Relaxed structures from a DFT study of self-trapped holes (a peroxide at charge +2) in amorphous In-Ga oxide (In:Ga = 3:1)

They can include metastable forms and reference structures, such as a clean host or a free molecule. Learned potentials proposed many of the starting structures, and made any amorphous part.

A periodic cell (Ga18In54O108, charge +2), relaxed in r2SCAN:
180
Lattice="13.3577 0 0 0 13.3577 0 0 0 13.3577" pbc="T T T"
Ga 11.682 10.407 0.044
O 2.275 13.355 0.039
O 8.837 2.202 0.129
In 8.243 6.805 0.056
In 13.155 4.48 0.309
In 0.979 8.955 0.288
O 0.122 10.812 0.283
O 11.888 8.567 0.406
O 8.302 8.834 0.449
O 11.594 5.93 0.546
O 2.773 10.174 0.688
O 6.317 6.268 0.76
Ga 11.376 13.28 0.921
O 13.183 0.338 0.958
O 3.607 2.523 1.048
O 10.654 11.577 0.991
O 11.659 3.179 1.077
In 10.009 4.466 1.132
Ga 4.33 9.23 1.234
In 1.458 11.977 1.429
O 6.545 3.077 1.477
In 1.508 1.896 1.554
In 6.557 11.952 1.554
O 1.019 7.52 1.715
O 4.976 13.263 1.705
O 1.292 4.38 1.774
In 2.637 6.049 1.847
O 9.35 6.309 1.986
In 8.188 1.969 2.127
In 11.431 7.189 2.246
O 4.02 7.675 2.162
Ga 8.382 9.102 2.208
O 5.453 10.303 2.151
O 10.463 0.606 2.349
Ga 4.908 3.155 2.269
O 7.802 0.013 2.52
O 4.312 4.836 2.771
In 5.755 6.511 2.809
O 8.028 10.803 2.755
O 2.214 0.293 2.853
O 9.457 3.416 2.935
In 11.444 2.358 2.982
In 9.689 12.084 3.005
O 0.873 10.701 3.133
O 0.171 2.27 3.243
O 9.872 8.545 3.169
O 7.108 8.192 3.31
O 12.024 5.317 3.454
In 1.083 8.53 3.499
In 4.219 0.235 3.62
In 0.537 4.322 3.792
O 11.21 10.979 3.811
O 4.936 2.19 3.873
O 1.873 5.994 3.963
O 12.458 8.009 3.972
O 7.244 5.431 4.14
In 8.703 6.888 4.074
In 6.277 10.172 4.087
Ga 12.945 11.333 4.312
Ga 7.314 0.091 4.367
O 5.806 12.408 4.385
O 7.561 1.931 4.508
O 12.968 13.123 4.561
In 1.312 0.998 4.697
In 3.419 4.847 4.798
O 4.344 9.945 4.803
O 10.83 2.247 4.946
O 2.084 3.131 4.893
O 4.768 6.597 4.879
O 8.807 12.592 4.923
In 10.922 9.246 4.958
In 9.097 3.417 5.114
O 1.935 8.671 5.266
In 12.16 6.242 5.353
Ga 6.065 2.623 5.496
O 10.304 7.23 5.52
O 3.122 13.312 5.533
In 3.848 8.16 5.822
O 7.488 10.176 5.78
O 12.75 10.289 5.895
In 11.767 0.754 5.982
O 4.906 4.001 5.999
O 13.084 4.478 6.088
In 6.309 5.688 6.105
In 3.866 11.348 6.151
O 10.202 4.739 6.433
O 7.727 7.228 6.386
Ga 8.851 11.445 6.356
O 7.475 3.806 6.472
O 0.438 1.371 6.617
O 5.742 1.222 6.656
O 10.036 10.059 6.67
In 1.361 3.256 6.939
O 10.592 12.671 6.883
O 2.465 5.103 7.023
O 13.221 7.231 7.043
Ga 7.111 8.893 7.036
In 0.888 9.233 6.959
O 5.279 8.888 7.231
O 2.219 10.809 7.33
In 3.796 0.756 7.447
In 9.406 6.444 7.386
In 11.678 3.87 7.638
O 5.06 12.271 7.563
Ga 1.494 6.474 7.702
O 2.651 7.907 7.699
O 11.199 1.864 7.752
In 11.601 11.016 7.758
Ga 6.717 0.208 7.921
O 5.209 6.132 7.904
O 7.97 12.129 7.895
O 3.073 2.561 8.009
O 8.139 1.455 8.118
In 4.213 4.333 8.088
O 13.207 12.387 8.258
In 9.786 0.343 8.56
O 0.114 3.165 8.69
In 7.767 3.423 8.652
O 10.299 7.712 8.725
O 7.841 9.093 8.687
O 12.906 9.583 8.74
Ga 1.492 11.735 8.737
In 13.002 1.06 8.854
In 4.488 7.901 8.927
O 5.753 3.364 9.055
O 8.622 5.303 9.055
In 12.279 7.374 9.146
O 2.867 12.964 9.073
O 11.605 5.18 9.385
O 0.849 6.405 9.429
O 10.09 11.524 9.364
Ga 8.344 10.734 9.456
O 5.874 0.375 9.635
In 4.796 11.67 9.553
O 4.132 9.738 9.867
O 11.316 0.489 9.985
In 0.134 4.478 10.312
In 8.874 7.923 10.263
O 6.726 11.192 10.325
O 1.31 11.064 10.506
In 5.256 2.214 10.617
Ga 13.099 10.047 10.608
O 0.646 0.792 10.68
O 4.093 6.833 10.65
O 8.398 2.979 10.817
O 2.182 4.449 10.797
In 9.733 4.856 10.801
O 12.483 8.34 11.046
Ga 10.695 12.424 10.986
O 8.999 0.073 11.077
O 8.824 9.813 11.088
In 2.355 13.205 11.205
O 10.849 3.144 11.339
In 2.106 6.529 11.32
In 7.013 12.95 11.447
O 3.505 1.705 11.573
O 10.147 6.788 11.629
O 7.193 7.424 11.572
O 11.745 11.011 11.597
O 4.07 12.034 11.591
O 12.261 3.233 11.681
In 3.399 9.974 11.794
Ga 9.606 1.709 11.858
O 1.859 8.534 11.857
O 5.304 4.07 11.999
O 0.038 5.913 12.061
In 7.037 9.635 12.215
In 5.23 6.426 12.335
O 6.16 1.284 12.352
In 13.033 1.333 12.366
Ga 11.855 7.152 12.396
O 11.07 0.508 12.548
In 3.092 3.658 12.507
In 7.134 3.354 12.791
O 8.705 4.847 12.849
O 5.032 8.957 12.84
O 7.039 11.595 13.004
O 1.066 2.793 13.054
O 3.195 5.76 13.148
In 4.294 0.698 13.337

A periodic cell (Ga18In54O108, charge +2), relaxed in HSE06:
180
Lattice="13.3577 0 0 0 13.3577 0 0 0 13.3577" pbc="T T T"
In 4.3 0.733 0.003
Ga 11.695 10.401 0.029
O 2.31 13.344 0.043
O 8.821 2.188 0.14
In 8.219 6.794 0.074
In 13.144 4.487 0.312
In 1.004 8.965 0.275
O 0.133 10.803 0.275
O 11.895 8.566 0.393
O 8.295 8.813 0.467
O 11.595 5.947 0.566
O 2.782 10.182 0.693
O 6.303 6.272 0.757
O 13.206 0.323 0.931
Ga 11.4 13.265 0.907
O 10.677 11.569 0.979
O 3.592 2.53 1.06
O 11.649 3.212 1.103
In 10.013 4.49 1.171
Ga 4.344 9.252 1.235
In 1.484 11.956 1.408
In 1.499 1.842 1.54
O 6.525 3.07 1.464
In 6.565 11.961 1.552
O 1.285 4.447 1.743
O 1.067 7.579 1.732
O 4.995 13.278 1.703
In 2.645 6.08 1.849
O 9.353 6.318 2.011
In 8.164 1.991 2.126
O 4.047 7.684 2.145
Ga 8.376 9.109 2.221
O 5.446 10.333 2.172
Ga 4.899 3.17 2.275
In 11.42 7.197 2.253
O 10.516 0.576 2.351
O 7.827 0.028 2.5
O 8.034 10.818 2.737
O 4.312 4.848 2.775
In 5.751 6.526 2.812
O 2.229 0.293 2.858
In 11.446 2.338 2.976
O 9.45 3.401 2.95
In 9.705 12.079 2.991
O 0.87 10.727 3.127
O 0.181 2.282 3.209
O 9.863 8.547 3.182
O 7.103 8.213 3.318
O 12.052 5.333 3.469
In 1.062 8.585 3.501
In 4.232 0.242 3.615
In 0.553 4.334 3.744
O 11.216 10.974 3.799
O 4.946 2.187 3.867
O 1.883 5.983 3.958
O 12.454 8.018 3.96
O 7.214 5.485 4.13
In 8.694 6.904 4.088
In 6.267 10.195 4.096
Ga 7.338 0.084 4.34
Ga 12.939 11.352 4.305
O 5.823 12.425 4.36
O 7.565 1.917 4.521
O 12.988 13.133 4.571
In 1.32 1.021 4.684
In 3.413 4.854 4.795
O 10.84 2.222 4.933
O 2.061 3.154 4.885
O 4.746 6.604 4.893
In 10.927 9.245 4.95
O 4.354 9.968 4.853
O 8.809 12.563 4.902
In 9.115 3.373 5.14
O 1.931 8.682 5.259
In 12.178 6.248 5.352
Ga 6.069 2.613 5.501
O 10.315 7.214 5.517
O 3.127 13.325 5.527
In 3.841 8.172 5.823
O 7.477 10.151 5.779
O 12.752 10.294 5.878
In 11.8 0.764 5.99
O 4.908 4.001 5.973
O 13.073 4.506 6.132
In 6.299 5.693 6.094
In 3.802 11.366 6.159
Ga 8.822 11.43 6.34
O 10.186 4.704 6.45
O 7.74 7.201 6.403
O 7.469 3.796 6.458
O 0.449 1.39 6.594
O 10.045 10.08 6.641
O 5.735 1.23 6.682
In 1.35 3.266 6.935
In 0.872 9.23 6.948
O 10.603 12.693 6.868
O 2.462 5.096 7.039
O 13.23 7.242 7.049
Ga 7.116 8.868 7.041
O 5.295 8.817 7.236
O 2.176 10.812 7.331
In 9.41 6.41 7.388
In 3.791 0.748 7.453
In 11.686 3.875 7.65
O 5.02 12.263 7.562
O 11.217 1.872 7.748
Ga 1.497 6.472 7.707
O 2.656 7.9 7.688
In 11.593 11.037 7.73
Ga 6.716 0.22 7.936
O 5.22 6.09 7.912
O 7.958 12.144 7.864
O 3.074 2.558 7.973
In 4.229 4.3 8.046
O 8.143 1.461 8.158
O 13.187 12.415 8.249
In 9.797 0.348 8.527
O 0.123 3.152 8.706
In 7.749 3.421 8.659
O 10.29 7.664 8.736
O 7.868 9.096 8.677
O 12.858 9.592 8.713
Ga 1.463 11.748 8.739
In 12.989 1.069 8.878
In 4.482 7.861 8.921
O 5.744 3.356 9.076
O 8.643 5.256 9.055
In 12.276 7.368 9.145
O 2.84 12.971 9.065
O 11.619 5.173 9.38
O 0.85 6.405 9.432
O 10.067 11.542 9.352
Ga 8.337 10.735 9.453
In 4.795 11.647 9.54
O 5.86 0.374 9.636
O 4.161 9.708 9.851
O 11.286 0.501 9.979
In 0.123 4.487 10.31
In 8.882 7.926 10.274
O 6.73 11.216 10.304
O 1.269 11.044 10.477
In 5.253 2.204 10.628
Ga 13.055 10.057 10.574
O 0.637 0.759 10.695
O 4.101 6.824 10.665
O 2.144 4.444 10.846
In 9.727 4.846 10.816
O 8.396 2.987 10.85
O 12.492 8.339 11.032
Ga 10.673 12.432 10.977
O 8.995 0.066 11.13
O 8.803 9.808 11.086
In 2.368 13.211 11.202
In 2.112 6.513 11.331
O 10.857 3.154 11.368
In 7.012 12.943 11.447
O 4.034 11.995 11.54
O 3.506 1.713 11.589
O 10.161 6.77 11.611
O 7.211 7.407 11.582
O 11.722 11.015 11.586
O 12.244 3.231 11.675
In 3.432 9.941 11.772
Ga 9.606 1.711 11.876
O 1.908 8.505 11.882
O 5.317 4.058 12.013
O 0.021 5.91 12.065
In 7.051 9.625 12.24
O 6.147 1.268 12.343
In 5.237 6.351 12.324
In 13.033 1.343 12.359
Ga 11.855 7.151 12.395
In 3.068 3.654 12.532
O 11.086 0.526 12.55
In 7.15 3.346 12.788
O 5.055 9.011 12.849
O 8.714 4.847 12.89
O 7.014 11.59 13.001
O 1.05 2.782 13.083
O 3.209 5.744 13.153

A periodic cell (Ga18In54O108, charge +1, net moment 1 μB), relaxed in r2SCAN:
180
Lattice="13.3577 0 0 0 13.3577 0 0 0 13.3577" pbc="T T T"
In 4.252 0.656 0.012
In 8.336 6.747 0.01
O 8.763 2.218 0.138
Ga 11.761 10.505 0.088
O 2.232 13.343 0.089
In 13.169 4.561 0.224
In 0.981 8.964 0.277
O 0.203 10.869 0.344
O 11.958 8.652 0.426
O 8.325 8.763 0.46
O 11.618 6.008 0.557
O 13.034 0.583 0.742
O 6.427 6.087 0.73
O 2.84 10.135 0.743
Ga 11.294 0.056 0.82
O 10.675 11.668 0.968
O 3.564 2.478 1.075
O 11.69 3.211 1.07
In 10.068 4.491 1.168
Ga 4.393 9.17 1.251
In 1.406 1.755 1.409
In 1.661 11.861 1.503
O 6.517 3.053 1.568
In 6.542 11.924 1.561
O 1.267 4.479 1.724
O 1.093 7.558 1.718
O 4.841 13.079 1.728
In 2.669 6.05 1.828
O 9.359 6.304 1.997
In 8.205 1.948 2.145
O 4.128 7.596 2.139
Ga 8.398 9.063 2.215
O 5.523 10.224 2.167
O 10.39 0.652 2.314
Ga 4.847 3.104 2.305
In 11.453 7.207 2.268
O 7.747 0.002 2.527
O 8.066 10.779 2.741
O 2.18 0.234 2.848
O 4.318 4.812 2.788
In 5.834 6.42 2.8
O 9.465 3.414 2.941
In 11.46 2.352 2.972
In 9.711 12.086 2.98
O 0.192 2.269 3.184
O 9.897 8.528 3.187
O 0.934 10.666 3.182
O 7.144 8.143 3.327
O 12.029 5.336 3.453
In 1.129 8.482 3.531
In 4.204 0.2 3.643
In 0.558 4.337 3.714
O 11.236 10.962 3.772
O 4.93 2.138 3.902
O 1.885 6.033 3.962
O 12.489 8.02 3.987
In 8.74 6.87 4.121
In 6.319 10.148 4.106
O 7.296 5.39 4.168
Ga 12.967 11.328 4.296
Ga 7.305 0.074 4.383
O 5.808 12.375 4.418
O 7.563 1.915 4.539
O 12.954 13.124 4.527
In 1.301 1.02 4.654
O 2.08 3.168 4.849
In 3.424 4.871 4.812
O 4.377 9.93 4.809
O 10.832 2.232 4.935
O 4.812 6.582 4.889
O 8.812 12.569 4.901
In 10.94 9.255 4.971
In 9.087 3.407 5.127
O 1.983 8.693 5.288
In 12.199 6.259 5.354
Ga 6.077 2.608 5.547
O 3.106 13.308 5.532
O 10.341 7.23 5.554
In 3.891 8.146 5.836
O 7.533 10.145 5.785
O 12.761 10.308 5.892
In 11.772 0.737 5.977
O 4.908 3.988 6.004
O 13.093 4.491 6.061
In 6.329 5.654 6.138
In 3.876 11.349 6.134
O 10.205 4.716 6.427
O 7.771 7.179 6.413
Ga 8.863 11.467 6.375
O 7.485 3.793 6.529
O 0.434 1.401 6.56
O 5.744 1.187 6.671
O 10.055 10.079 6.668
In 1.362 3.28 6.896
O 10.553 12.696 6.901
O 2.48 5.126 7.019
O 13.267 7.265 7.04
Ga 7.159 8.859 7.04
In 0.91 9.265 6.957
O 5.327 8.868 7.233
O 2.24 10.83 7.343
In 9.443 6.384 7.441
In 3.789 0.758 7.462
In 11.708 3.86 7.602
O 5.017 12.267 7.581
O 11.237 1.858 7.741
Ga 1.531 6.503 7.716
O 2.696 7.926 7.707
In 11.595 11.05 7.769
O 5.222 6.115 7.928
O 7.952 12.123 7.906
Ga 6.719 0.213 7.968
O 3.045 2.567 7.951
In 4.205 4.316 8.116
O 8.114 1.483 8.164
O 13.224 12.433 8.177
In 9.783 0.413 8.584
O 0.137 3.19 8.669
O 10.332 7.726 8.71
O 7.857 9.04 8.699
O 12.929 9.638 8.73
Ga 1.488 11.776 8.721
In 13.028 1.08 8.842
In 7.776 3.447 8.8
In 4.523 7.914 8.935
O 5.714 3.303 9.044
In 12.323 7.441 9.136
O 2.818 13.03 9.103
O 8.76 5.268 9.203
O 11.71 5.253 9.271
O 0.888 6.464 9.443
O 10.088 11.467 9.367
Ga 8.343 10.684 9.479
In 4.742 11.687 9.566
O 5.852 0.32 9.668
O 11.351 0.4 9.941
O 4.091 9.749 9.861
In 0.193 4.507 10.308
In 8.897 7.82 10.252
O 6.684 11.09 10.33
O 9.797 2.756 10.431
O 1.252 11.184 10.501
Ga 13.085 10.129 10.606
O 0.568 0.989 10.729
In 5.417 2.2 10.73
O 4.137 6.87 10.666
O 2.229 4.505 10.769
In 10.223 4.782 10.849
O 7.647 2.682 10.973
O 12.489 8.431 11.032
Ga 10.647 12.413 10.976
O 8.891 13.296 11.021
O 8.84 9.728 11.082
In 2.242 13.296 11.24
In 2.149 6.586 11.326
In 6.908 12.836 11.478
O 3.542 1.71 11.574
O 10.258 6.784 11.617
O 7.221 7.364 11.584
O 11.762 11.081 11.643
O 3.989 12.054 11.603
O 12.101 3.724 11.668
Ga 9.27 1.607 11.826
In 3.454 9.988 11.822
O 1.89 8.609 11.851
O 5.266 4.075 12.066
O 0.148 6.12 12.122
In 12.718 1.732 12.226
In 7.074 9.557 12.216
In 5.249 6.4 12.353
Ga 11.923 7.247 12.413
O 10.878 0.634 12.466
O 6.107 1.101 12.505
In 3.078 3.645 12.489
O 8.86 4.791 12.787
O 5.061 8.902 12.848
O 1.06 2.86 12.997
In 7.096 3.521 12.952
O 7.052 11.491 13.035
O 3.231 5.777 13.137

A periodic cell (Ga18In54O108), relaxed in r2SCAN:
180
Lattice="13.3577 0 0 0 13.3577 0 0 0 13.3577" pbc="T T T"
In 4.207 0.634 0.022
In 8.301 6.753 0.023
O 8.795 2.263 0.071
Ga 11.756 10.54 0.072
O 2.184 13.343 0.075
In 13.17 4.597 0.216
In 0.959 8.974 0.257
O 0.198 10.888 0.346
O 11.943 8.684 0.411
O 8.314 8.763 0.452
O 11.604 6.035 0.551
Ga 11.227 0.11 0.738
O 12.973 0.638 0.717
O 6.398 6.087 0.738
O 2.83 10.135 0.742
O 10.651 11.707 0.927
O 3.55 2.466 1.085
O 11.69 3.247 1.06
In 10.053 4.502 1.145
Ga 4.384 9.177 1.24
In 1.377 1.751 1.397
In 1.681 11.853 1.506
In 6.521 11.939 1.505
O 6.512 3.04 1.565
O 1.253 4.503 1.725
O 1.079 7.575 1.706
O 4.752 12.988 1.727
In 2.656 6.067 1.827
O 9.352 6.314 1.999
In 8.236 1.941 2.071
O 4.113 7.613 2.144
O 5.547 10.216 2.13
Ga 8.38 9.086 2.203
O 10.344 0.683 2.262
Ga 4.84 3.103 2.305
In 11.436 7.219 2.264
O 7.705 0.019 2.482
O 8.059 10.806 2.711
O 2.162 0.241 2.837
O 4.302 4.814 2.778
In 5.816 6.435 2.798
In 11.454 2.36 2.94
O 9.457 3.421 2.919
In 9.71 12.097 2.939
O 0.184 2.281 3.177
O 9.884 8.552 3.171
O 0.936 10.673 3.179
O 7.132 8.171 3.318
O 12.024 5.351 3.453
In 1.116 8.49 3.522
In 4.198 0.205 3.639
In 0.548 4.35 3.713
O 11.238 10.975 3.732
O 4.93 2.136 3.896
O 1.878 6.049 3.963
O 12.476 8.034 3.977
O 7.264 5.424 4.128
In 8.72 6.891 4.105
In 6.31 10.18 4.083
Ga 7.304 0.087 4.344
Ga 12.962 11.338 4.281
O 5.809 12.386 4.411
O 7.567 1.911 4.528
O 12.952 13.134 4.508
In 1.302 1.032 4.643
O 2.075 3.183 4.839
In 3.421 4.878 4.807
O 4.363 9.944 4.775
O 10.832 2.23 4.902
O 4.799 6.589 4.882
O 8.818 12.582 4.853
In 10.925 9.278 4.954
In 9.091 3.401 5.115
O 1.971 8.714 5.276
In 12.187 6.268 5.354
O 10.331 7.248 5.528
O 3.098 13.308 5.519
Ga 6.113 2.629 5.562
In 3.878 8.158 5.812
O 7.521 10.176 5.766
O 12.742 10.321 5.872
In 11.775 0.741 5.956
O 4.903 3.993 5.994
O 13.092 4.503 6.057
In 6.335 5.654 6.121
In 3.875 11.344 6.128
O 10.211 4.734 6.424
O 7.762 7.203 6.367
Ga 8.85 11.51 6.356
O 0.446 1.417 6.544
O 7.489 3.815 6.465
O 10.038 10.11 6.645
O 5.735 1.202 6.666
In 1.37 3.297 6.892
In 0.888 9.279 6.941
O 10.536 12.718 6.887
O 2.487 5.136 7.028
O 13.266 7.278 7.029
Ga 7.142 8.879 7.005
O 5.309 8.894 7.201
O 2.235 10.825 7.331
In 3.786 0.762 7.449
In 9.434 6.412 7.408
In 11.701 3.869 7.608
O 4.993 12.272 7.571
O 11.255 1.865 7.694
Ga 1.531 6.516 7.711
O 2.691 7.941 7.69
In 11.565 11.078 7.772
O 3.056 2.578 7.941
O 5.223 6.138 7.906
O 7.952 12.192 7.866
Ga 6.733 0.273 7.966
In 4.245 4.313 8.107
O 13.233 12.443 8.11
O 8.104 1.559 8.164
In 9.768 0.47 8.561
O 0.141 3.2 8.659
O 10.324 7.757 8.674
O 7.823 9.014 8.673
O 12.908 9.663 8.713
Ga 1.482 11.789 8.695
In 13.04 1.085 8.807
In 4.521 7.925 8.911
In 7.863 3.456 9.043
O 5.749 3.332 9.065
In 12.304 7.468 9.13
O 2.799 13.049 9.086
O 11.733 5.286 9.242
O 8.71 5.429 9.239
O 0.884 6.493 9.437
O 10.062 11.441 9.381
Ga 8.37 10.613 9.499
In 4.768 11.702 9.562
O 5.847 0.322 9.659
O 11.378 0.346 9.846
O 4.116 9.763 9.845
O 9.852 2.861 10.238
In 8.829 7.686 10.2
In 0.205 4.529 10.284
O 6.72 11.096 10.325
O 1.224 11.212 10.475
Ga 13.052 10.167 10.587
O 0.557 1.018 10.709
O 4.121 6.895 10.651
In 5.402 2.193 10.752
O 2.222 4.527 10.774
In 10.286 4.781 10.838
O 8.883 0.037 10.919
O 12.486 8.465 11.023
Ga 10.632 12.477 10.963
O 7.481 2.666 11.066
O 8.828 9.602 11.056
In 2.223 13.306 11.217
In 2.139 6.612 11.32
In 6.948 12.851 11.471
O 3.521 1.716 11.576
Ga 9.194 1.786 11.643
O 10.283 6.772 11.578
O 7.17 7.326 11.596
O 11.744 11.123 11.632
O 3.958 12.05 11.583
O 12.146 3.78 11.686
O 1.882 8.639 11.835
In 3.453 9.992 11.8
O 5.205 4.107 12.104
O 0.152 6.177 12.136
In 12.704 1.77 12.201
In 7.072 9.539 12.196
In 5.224 6.386 12.341
O 10.853 0.676 12.375
Ga 11.91 7.277 12.402
In 3.063 3.656 12.496
O 6.055 0.998 12.562
O 8.835 4.823 12.784
O 5.052 8.921 12.837
O 1.06 2.877 13.001
In 7.06 3.561 12.967
O 7.128 11.477 13.012
O 3.201 5.814 13.137

A periodic cell (Ga18In54O108, charge +1, net moment 1 μB), relaxed in HSE06:
180
Lattice="13.3577 0 0 0 13.3577 0 0 0 13.3577" pbc="T T T"
In 4.254 0.69 0.031
In 8.305 6.734 0.045
O 8.739 2.185 0.144
Ga 11.778 10.505 0.071
O 2.258 13.335 0.087
In 13.157 4.568 0.219
In 1 8.984 0.271
O 0.214 10.875 0.346
O 11.983 8.659 0.405
O 8.328 8.744 0.482
O 11.618 6.026 0.578
O 13.045 0.585 0.737
O 6.399 6.13 0.745
O 2.852 10.151 0.745
Ga 11.312 0.045 0.809
O 10.695 11.663 0.954
O 3.562 2.49 1.085
O 11.682 3.243 1.101
In 10.073 4.511 1.212
Ga 4.403 9.194 1.254
In 1.41 1.722 1.404
O 6.51 3.059 1.55
In 1.683 11.854 1.492
In 6.548 11.934 1.56
O 1.255 4.553 1.696
O 1.141 7.621 1.734
O 4.865 13.108 1.726
In 2.674 6.085 1.833
O 9.365 6.307 2.032
In 8.185 1.968 2.146
O 4.139 7.618 2.139
Ga 8.397 9.074 2.232
O 5.512 10.256 2.19
O 10.43 0.628 2.313
Ga 4.85 3.129 2.307
In 11.447 7.204 2.285
O 7.768 0.016 2.504
O 8.073 10.796 2.724
O 2.195 0.235 2.844
O 4.315 4.829 2.792
In 5.819 6.451 2.813
In 11.466 2.329 2.967
O 9.461 3.396 2.959
In 9.729 12.08 2.967
O 0.203 2.282 3.156
O 9.896 8.53 3.195
O 0.938 10.691 3.181
O 7.144 8.173 3.341
O 12.056 5.347 3.474
In 1.115 8.535 3.536
In 4.219 0.213 3.636
In 0.574 4.351 3.667
O 11.244 10.957 3.759
O 4.944 2.142 3.891
O 1.889 6.025 3.958
O 12.489 8.024 3.981
In 8.729 6.883 4.132
In 6.306 10.173 4.118
O 7.253 5.452 4.153
Ga 12.963 11.344 4.289
Ga 7.329 0.066 4.353
O 5.824 12.393 4.39
O 7.569 1.897 4.55
O 12.971 13.132 4.531
In 1.306 1.041 4.636
O 2.056 3.193 4.841
In 3.414 4.879 4.809
O 10.849 2.206 4.925
O 4.782 6.591 4.909
O 4.385 9.951 4.86
O 8.816 12.542 4.878
In 10.946 9.252 4.959
In 9.111 3.354 5.157
O 1.977 8.697 5.289
In 12.214 6.263 5.359
Ga 6.082 2.602 5.546
O 10.348 7.21 5.546
O 3.111 13.322 5.517
In 3.883 8.16 5.846
O 7.516 10.128 5.792
O 12.761 10.31 5.875
In 11.809 0.744 5.986
O 4.907 3.99 5.976
O 13.08 4.523 6.124
In 6.317 5.659 6.123
In 3.806 11.368 6.136
O 7.779 7.155 6.429
Ga 8.836 11.453 6.356
O 0.445 1.419 6.53
O 7.475 3.786 6.497
O 10.187 4.68 6.452
O 10.061 10.095 6.634
O 5.734 1.2 6.693
In 1.349 3.286 6.893
In 0.89 9.26 6.948
O 10.568 12.71 6.877
O 2.474 5.117 7.033
O 13.272 7.274 7.05
Ga 7.162 8.835 7.048
O 5.341 8.8 7.245
O 2.193 10.833 7.34
In 9.438 6.352 7.443
In 3.781 0.752 7.462
In 11.712 3.861 7.621
O 4.968 12.26 7.573
O 11.25 1.862 7.74
Ga 1.532 6.498 7.722
O 2.697 7.916 7.704
In 11.584 11.063 7.738
O 3.046 2.564 7.912
O 5.232 6.075 7.936
O 7.949 12.156 7.869
Ga 6.723 0.238 7.975
In 4.222 4.284 8.069
O 8.124 1.498 8.185
O 13.199 12.46 8.167
In 9.785 0.406 8.535
O 0.141 3.166 8.686
O 10.325 7.669 8.725
O 7.887 9.037 8.692
O 12.884 9.643 8.702
Ga 1.457 11.793 8.717
In 7.753 3.448 8.814
In 13.001 1.08 8.876
In 4.514 7.872 8.934
O 5.703 3.298 9.063
In 12.32 7.428 9.135
O 2.787 13.042 9.088
O 8.773 5.224 9.198
O 11.718 5.234 9.285
O 10.063 11.463 9.345
O 0.884 6.452 9.445
Ga 8.337 10.673 9.482
In 4.745 11.665 9.547
O 5.846 0.317 9.661
O 4.126 9.721 9.848
O 11.304 0.396 9.926
In 0.194 4.502 10.307
In 8.911 7.825 10.273
O 6.69 11.109 10.304
O 9.784 2.767 10.498
O 1.216 11.169 10.469
Ga 13.053 10.13 10.57
O 0.553 0.949 10.75
In 5.413 2.188 10.735
O 4.138 6.868 10.687
O 2.2 4.506 10.82
In 10.231 4.785 10.851
O 7.657 2.691 10.969
O 12.497 8.425 11.01
Ga 10.626 12.398 10.952
O 8.822 9.723 11.088
O 8.89 13.265 11.09
In 2.26 13.299 11.231
In 2.147 6.576 11.345
O 3.957 12.019 11.547
In 6.902 12.821 11.475
O 3.54 1.719 11.587
O 10.277 6.765 11.607
O 7.243 7.354 11.601
O 11.744 11.074 11.625
O 12.125 3.718 11.676
In 3.486 9.958 11.799
Ga 9.293 1.576 11.858
O 1.927 8.592 11.875
O 5.278 4.065 12.084
O 0.142 6.129 12.133
In 12.743 1.738 12.242
In 7.09 9.541 12.249
In 5.247 6.357 12.354
Ga 11.931 7.251 12.414
O 10.91 0.654 12.469
O 6.086 1.077 12.481
In 3.073 3.648 12.512
O 8.856 4.792 12.847
In 7.114 3.497 12.935
O 5.078 8.938 12.858
O 1.063 2.858 13.032
O 7.007 11.478 13.031
O 3.244 5.772 13.148
